Relaxed structures: Pnma Sr3SiO(010) on Fm-3m BaS(100)

2 cells of Sr3SiO(010) on 5 of BaS(100), with [101] along [01-3]; the film is strained by +0.5% and +0.3% in the plane and −0.1% along its normal. The learned potential PET-MAD placed the film on the substrate, for up to three pairs of terminations. DFT then relaxed up to 6 Å on each side of the interface, with the rest of the substrate held and the rest of the film rigid, and the same atoms of each slab alone.

The interface (30 Ba, 20 O, 30 S, 20 Si and 60 Sr atoms), relaxed in r2SCAN+rVV10:
160
Lattice="4.517 9.034 0 -9.034 4.517 0 0 0 57.6" pbc="T T F"
Ba -2.255 2.259 7.122
S -9.032 4.519 7.128
S -4.515 4.519 7.128
S 0.002 4.519 7.128
Ba -6.772 6.776 7.122
Ba -2.255 6.776 7.122
Ba 2.262 6.776 7.122
S -4.515 9.036 7.128
S 0.002 9.036 7.128
Ba -2.255 11.293 7.122
S -2.257 2.264 10.254
Ba -9.03 4.521 10.262
Ba -4.513 4.521 10.262
Ba 0.004 4.521 10.262
S -6.774 6.781 10.254
S -2.257 6.781 10.254
S 2.26 6.781 10.254
Ba -4.513 9.038 10.262
Ba 0.004 9.038 10.262
S -2.257 11.298 10.254
S 0 0 13.471
Ba -2.259 2.259 13.471
S -4.517 4.517 13.471
S 0 4.517 13.471
Ba -6.775 6.776 13.471
Ba -2.259 6.776 13.471
Ba 2.259 6.776 13.471
S -4.517 9.034 13.471
S 0 9.034 13.471
Ba -2.258 11.293 13.471
Ba 0 0 16.665
S -2.259 2.259 16.665
Ba -4.517 4.517 16.665
Ba 0 4.517 16.665
S -6.775 6.776 16.665
S -2.259 6.776 16.665
S 2.259 6.776 16.665
Ba -4.517 9.034 16.665
Ba 0 9.034 16.665
S -2.258 11.293 16.665
S -0.013 4.51 19.845
Ba -6.805 6.751 19.808
Ba -2.241 6.776 19.805
S -4.522 9.039 19.791
Ba -2.28 2.193 19.932
S -9.028 4.526 19.923
S -4.521 4.498 19.87
Ba 2.261 6.839 19.94
S -0.022 9.022 19.922
Ba -2.256 11.292 19.879
Ba -4.475 9.022 22.8
Ba -0.017 4.529 22.899
S -2.33 6.628 22.918
S -6.691 6.889 22.909
Ba -4.61 4.475 22.972
S -2.278 11.28 23.095
S -2.33 2.288 23.184
S 2.327 6.631 23.168
Ba -8.938 4.646 23.46
Ba -0.001 8.87 23.501
O 0.462 1.426 25.635
O -1.292 8.635 25.67
Sr -7.05 7.717 25.775
Sr -2.355 6.571 25.85
Sr -2.686 10.447 25.903
Sr -1.653 2.188 26.117
Si -0.36 4.789 27.818
Sr -8.07 5.356 27.942
Si -4.76 7.272 27.92
Sr 2.995 6.427 27.989
Sr -0.616 8.388 27.968
Sr -4.051 4.06 28.154
Si 2.204 9.364 28.523
Si -2.353 11.683 28.584
Sr -7.089 8.324 30.147
Sr -3.596 9.283 30.224
Sr -1.317 2.607 30.313
O -5.848 10.512 30.489
O -3.58 3.854 30.569
O -8.07 6.068 30.597
O -1.238 8.314 30.595
Sr -0.21 10.604 30.554
Sr -2.256 6.023 30.681
Sr 1.055 7.307 30.944
Sr -4.587 12.756 30.851
Sr -5.813 5.049 30.956
Sr 0.775 1.899 33.086
Sr -3.494 3.398 33.086
Si -0.068 4.995 33.086
Si -4.572 7.208 33.086
Sr -1.483 8.674 33.086
Si 2.203 9.466 33.086
Sr -5.753 10.174 33.086
Si -2.327 11.771 33.086
Sr -5.714 5.158 35.31
Sr -2.209 5.934 35.307
Sr 1.061 7.416 35.31
Sr -4.467 12.709 35.307
O -3.574 3.79 35.598
O -8.089 6.05 35.597
O -1.313 8.308 35.597
O -5.832 10.565 35.598
Sr -1.431 2.421 35.887
Sr 1.833 3.908 35.889
Sr -3.69 9.197 35.887
Sr -0.426 10.683 35.889
Sr -3.654 4.183 38.112
Si -0.306 4.849 38.111
Sr -7.921 5.684 38.111
Sr 3.122 6.441 38.112
Si -4.833 7.149 38.111
Sr -1.146 7.943 38.111
Si 1.942 9.407 38.111
Si -2.565 11.625 38.111
Sr -1.431 2.421 40.335
Sr 1.834 3.908 40.333
Sr -3.689 9.197 40.335
Sr -0.424 10.683 40.333
O -3.571 3.789 40.623
O -8.09 6.051 40.623
O -1.314 8.309 40.623
O -5.83 10.564 40.623
Sr -5.715 5.158 40.913
Sr -2.208 5.933 40.914
Sr 1.06 7.416 40.913
Sr -4.466 12.709 40.914
Sr 0.775 1.899 43.136
Sr -3.494 3.398 43.136
Si -0.068 4.995 43.136
Si -4.572 7.208 43.136
Sr -1.483 8.674 43.136
Si 2.203 9.466 43.136
Sr -5.753 10.174 43.136
Si -2.327 11.771 43.136
Sr -5.72 5.193 45.325
Sr -2.168 5.927 45.327
Sr 1.055 7.451 45.325
Sr -4.427 12.702 45.327
O -8.081 5.998 45.608
O -1.306 8.256 45.608
O -3.606 3.838 45.674
O -5.864 10.614 45.674
Sr -1.42 2.38 45.987
Sr 1.809 3.881 46.005
Sr -3.679 9.156 45.987
Sr -0.45 10.656 46.005
Sr -3.657 4.401 48.144
Si -0.407 4.619 48.108
Sr 3.119 6.66 48.144
Si -4.963 7.205 48.076
Si 1.813 9.463 48.076
Si -2.666 11.395 48.108
Sr -7.752 5.354 48.407
Sr -0.976 7.613 48.407
Sr 1.795 3.75 50.186
Sr -0.463 10.525 50.186
Sr -1.361 2.251 50.259
Sr -3.62 9.026 50.259
O 0.762 1.843 50.439
O -1.496 8.618 50.439

The strained slab of Pnma Sr3SiO(010) alone (20 O, 20 Si and 60 Sr atoms), relaxed in r2SCAN+rVV10:
100
Lattice="4.517 9.034 0 -9.034 4.517 0 0 0 38.4" pbc="T T F"
Sr -2.5 10.533 6.812
O 0.568 1.788 6.97
Sr -2.78 6.553 7.035
O -1.718 8.495 6.966
Sr 1.712 3.668 7.119
Sr -1.623 1.961 7.16
Si -0.619 4.838 9.11
Sr -7.906 5.413 9.072
Sr -0.693 8.282 9.07
Sr -3.982 3.952 9.342
Si -5.002 7.179 9.258
Sr -5.766 10.997 9.261
Si 2.172 9.348 9.67
Si -2.43 11.561 9.658
Sr 1.825 3.876 11.348
Sr -3.636 9.169 11.436
Sr -1.356 2.523 11.499
O -5.829 10.532 11.706
Sr -0.312 10.604 11.711
O -3.607 3.808 11.769
O -8.08 6.074 11.808
O -1.263 8.291 11.799
Sr -2.228 5.973 11.88
Sr -5.773 5.142 12.087
Sr 1.067 7.359 12.093
Sr -4.514 12.753 12.053
Sr 0.776 1.898 14.277
Sr -3.493 3.397 14.276
Si -0.067 4.994 14.276
Si -4.571 7.206 14.276
Sr -1.482 8.673 14.277
Si 2.204 9.465 14.276
Sr -5.752 10.172 14.276
Si -2.326 11.769 14.276
Sr -5.713 5.156 16.501
Sr -2.208 5.933 16.497
Sr 1.062 7.415 16.501
Sr -4.466 12.708 16.497
O -3.573 3.789 16.788
O -8.088 6.048 16.787
O -1.312 8.307 16.787
O -5.831 10.564 16.788
Sr -1.43 2.42 17.077
Sr 1.834 3.906 17.079
Sr -3.689 9.195 17.077
Sr -0.425 10.682 17.079
Sr -3.652 4.182 19.302
Si -0.305 4.848 19.301
Sr -7.92 5.683 19.301
Sr 3.123 6.44 19.302
Si -4.832 7.147 19.301
Sr -1.144 7.941 19.301
Si 1.943 9.406 19.301
Si -2.564 11.624 19.301
Sr -1.43 2.42 21.525
Sr 1.835 3.907 21.523
Sr -3.688 9.196 21.525
Sr -0.423 10.682 21.523
O -3.57 3.788 21.814
O -8.089 6.05 21.813
O -1.313 8.308 21.813
O -5.829 10.563 21.814
Sr -5.714 5.157 22.103
Sr -2.207 5.932 22.104
Sr 1.062 7.415 22.103
Sr -4.465 12.708 22.104
Sr 0.776 1.898 24.327
Sr -3.493 3.397 24.326
Si -0.067 4.994 24.326
Si -4.571 7.206 24.326
Sr -1.482 8.673 24.327
Si 2.204 9.465 24.326
Sr -5.752 10.172 24.326
Si -2.326 11.769 24.326
Sr -5.719 5.191 26.515
Sr -2.167 5.926 26.518
Sr 1.056 7.45 26.515
Sr -4.426 12.701 26.518
O -8.08 5.996 26.798
O -1.304 8.255 26.798
O -3.605 3.837 26.864
O -5.863 10.612 26.864
Sr -1.419 2.379 27.177
Sr 1.81 3.879 27.196
Sr -3.678 9.155 27.177
Sr -0.449 10.655 27.196
Sr -3.656 4.4 29.334
Si -0.406 4.618 29.298
Sr 3.12 6.658 29.334
Si -4.962 7.203 29.266
Si 1.814 9.462 29.266
Si -2.664 11.394 29.298
Sr -7.751 5.353 29.597
Sr -0.975 7.612 29.597
Sr -1.36 2.25 31.449
Sr 1.796 3.749 31.376
Sr -3.619 9.025 31.449
Sr -0.462 10.524 31.376
O 0.763 1.842 31.629
O -1.495 8.617 31.629
